Relaxed structures from a DFT study of C on N's site next to C on Si's site in Si3N4 (P63/m); on the N site with 3 Si at 1.73 to 1.74 Å

They can include metastable forms, forms that only their symmetry keeps from distorting, and reference structures, such as a clean host or a free molecule. Many lattices were held, and may come from another functional. Learned potentials proposed many of the starting structures, and made any amorphous part.

A supercell with the defect (2 C, 95 N and 71 Si atoms, charge -3), relaxed in r2SCAN:
168
Lattice="0 -13.173 0 11.4082 -6.5865 0 -3.8027 6.5865 11.6245" pbc="T T T"
N 8.584 -15.342 0.711
Si 5.393 -14.742 0.706
Si 9.954 -14.284 0.721
N 5.333 -13.027 0.701
N 1.364 -11.186 0.719
N 9.016 -11.164 0.719
Si 7.423 -10.49 0.722
N 4.824 -8.762 0.729
N 7.617 -8.771 0.723
Si 9.21 -8.096 0.72
Si 6.209 -7.752 0.724
N 9.037 -6.372 0.716
N 5.17 -4.618 0.723
Si 3.571 -3.908 0.723
N 1.034 -2.161 0.731
N 3.789 -2.192 0.711
Si 2.426 -14.256 0.771
Si -0.158 -10.395 0.75
N -0.023 -8.654 0.784
C 1.295 -6.523 0.795
C 0.915 -7.706 1.383
N 3.988 -11.082 2.129
N 10.383 -17.557 2.172
Si 7.8 -15.861 2.173
N 6.208 -15.19 2.177
N 9.872 -13.355 2.196
N 2.422 -13.291 2.187
Si 5.297 -12.105 2.162
Si 9.825 -11.628 2.191
Si 2.271 -11.244 2.229
N 6.67 -11.035 2.178
Si 4.078 -9.364 2.186
N 10.048 -8.537 2.17
N 6.21 -6.789 2.174
Si 1.408 -5.416 2.222
Si 9.009 -5.419 2.166
Si 6.009 -5.071 2.175
N 0.005 -4.368 2.207
N 2.791 -4.364 2.194
N 7.605 -4.402 2.17
Si 0.229 -2.657 2.184
N 2.437 -9.31 2.454
Si 1.458 -8.133 3.23
N 8.57 -15.346 3.636
Si 5.397 -14.714 3.64
Si 9.978 -14.335 3.634
N 5.301 -12.997 3.646
Si 7.417 -10.491 3.639
N 4.862 -8.763 3.625
N 7.626 -8.773 3.621
Si 9.216 -8.097 3.621
Si 6.234 -7.745 3.625
N 1.472 -6.382 3.647
N 9.022 -6.372 3.621
N 5.173 -4.613 3.629
Si 3.592 -3.883 3.641
N 1.032 -2.152 3.635
N 3.8 -2.173 3.648
Si 2.425 -1.087 3.596
N 1.283 -11.306 3.696
N 9.008 -11.166 3.655
Si -0.239 -10.514 3.66
N -0.094 -8.811 3.66
Si 3.923 -9.223 5.025
N 2.376 -8.532 5.037
Si 5.177 -12.004 5.07
Si 2.19 -11.665 5.092
N 3.785 -10.976 5.053
N 6.595 -10.998 5.083
N -1.436 -6.79 5.09
N 6.196 -6.791 5.077
Si 1.414 -5.462 5.087
Si 8.972 -5.436 5.081
Si -1.571 -5.061 5.096
Si 6.002 -5.073 5.08
N 0.025 -4.4 5.093
N 2.794 -4.398 5.096
N 7.591 -4.399 5.079
Si 0.229 -2.677 5.082
Si 7.802 -2.686 5.093
N -1.362 -1.966 5.068
N 6.217 -1.998 5.104
N 2.424 -0.211 5.105
N -1.055 2.174 5.115
N 8.619 -15.35 6.539
N 5.22 -12.958 6.535
N 8.984 -11.203 6.544
Si -0.217 -10.497 6.548
Si 7.398 -10.496 6.538
N -0.01 -8.786 6.548
N 4.797 -8.766 6.505
N 7.598 -8.781 6.514
Si 1.596 -8.111 6.469
Si 9.197 -8.108 6.52
Si 6.201 -7.756 6.522
Si -1.378 -7.745 6.54
N 8.99 -6.385 6.519
N 5.175 -4.619 6.534
Si 3.592 -3.91 6.546
N 1.027 -2.183 6.54
Si 5.394 -1.512 6.546
Si 2.424 -1.162 6.54
N 1.357 -11.227 6.558
N 1.403 -6.379 6.553
N 3.811 -2.197 6.562
N -1.374 -1.963 7.938
Si 5.192 -12.007 7.989
N 3.799 -10.981 7.988
N 6.59 -10.99 7.993
Si 3.995 -9.256 7.958
N 2.407 -8.571 7.966
N -1.408 -6.799 7.996
N 6.173 -6.794 7.974
Si 1.378 -5.437 7.998
Si -1.595 -5.071 8.006
Si 6.013 -5.071 7.983
N -0.003 -4.395 8.003
N 2.792 -4.419 7.996
N 7.601 -4.389 7.975
Si 0.202 -2.668 8.006
Si 7.822 -2.676 7.996
N 6.245 -1.953 7.995
N 2.412 -0.21 7.996
Si -2.431 1.14 7.979
Si 2.207 1.511 7.996
N -1.03 2.166 7.996
N 4.805 -8.761 9.421
N 7.595 -8.773 9.413
Si 1.582 -8.13 9.419
Si 6.221 -7.746 9.431
N 1.43 -6.401 9.442
N -2.447 -4.652 9.445
N 5.188 -4.595 9.43
Si 3.598 -3.9 9.444
N 1.089 -2.225 9.425
Si 2.432 -1.17 9.443
N -2.425 0.184 9.393
N 1.365 1.953 9.449
N -2.779 4.409 9.448
Si 7.409 -10.478 9.454
N -0.014 -8.803 9.45
Si -1.378 -7.734 9.464
N 3.835 -2.185 9.451
Si -2.175 -1.554 9.467
Si 5.42 -1.505 9.453
N 5.251 0.225 9.452
Si -0.233 2.647 9.461
N -1.34 -2.09 10.743
Si 5.22 -11.989 10.905
N 3.807 -10.989 10.892
N 6.589 -10.92 10.924
Si 4.004 -9.272 10.871
N 2.409 -8.614 10.868
N -1.4 -6.775 10.901
N 6.127 -6.776 10.875
Si 1.408 -5.451 10.903
Si -1.576 -5.026 10.92
Si 6.021 -5.049 10.885
N 0.044 -4.424 10.909
N 2.817 -4.423 10.898
N 7.616 -4.4 10.883
Si 0.167 -2.669 10.883
N 6.255 -1.964 10.9
N 2.402 -0.212 10.895
Si -2.453 1.048 10.89
Si 2.21 1.508 10.898
N -1.038 2.119 10.911
Si -3.567 3.899 10.91
